Relaxed structures: Pa-3 PdSb2(100) on Fm-3m TiN(100)

1 cell of PdSb2(100) on 5 of TiN(100), with [001] along [01-3]; the film is strained by +3.0% and +3.0% in the plane and −2.6% along its normal. The learned potential PET-MAD placed the film on the substrate, for up to three pairs of terminations. DFT then relaxed up to 6 Å on each side of the interface, with the rest of the substrate held and the rest of the film rigid, and the same atoms of each slab alone.

The strained slab of Pa-3 PdSb2(100) alone (8 Pd and 16 Sb atoms), relaxed in r2SCAN+rVV10:
24
Lattice="2.9929 5.9858 0 -5.9858 2.9929 0 0 0 24" pbc="T T F"
Sb 0.046 3.432 6.806
Sb 2.705 5.843 6.807
Pd -4.326 4.465 7.59
Pd 0.169 5.959 7.589
Sb -2.501 2.573 7.892
Sb -2.439 6.283 7.893
Sb 0.148 0.56 9.716
Sb 0.345 4.201 9.714
Pd -1.621 2.499 10.438
Pd -3.029 6.943 10.439
Sb -3.429 4.352 11.097
Sb -0.461 6.609 11.094
Sb -0.421 2.85 12.835
Sb 2.516 5.119 12.837
Pd -4.605 3.999 13.547
Pd -0.039 5.457 13.544
Sb -2.859 2.076 14.305
Sb -2.625 5.7 14.315
Sb 0.522 1.204 16.086
Sb 0.637 4.89 16.085
Pd -1.295 3.107 16.379
Pd -2.736 7.568 16.386
Sb -2.932 5.052 17.225
Sb -0.196 7.427 17.23
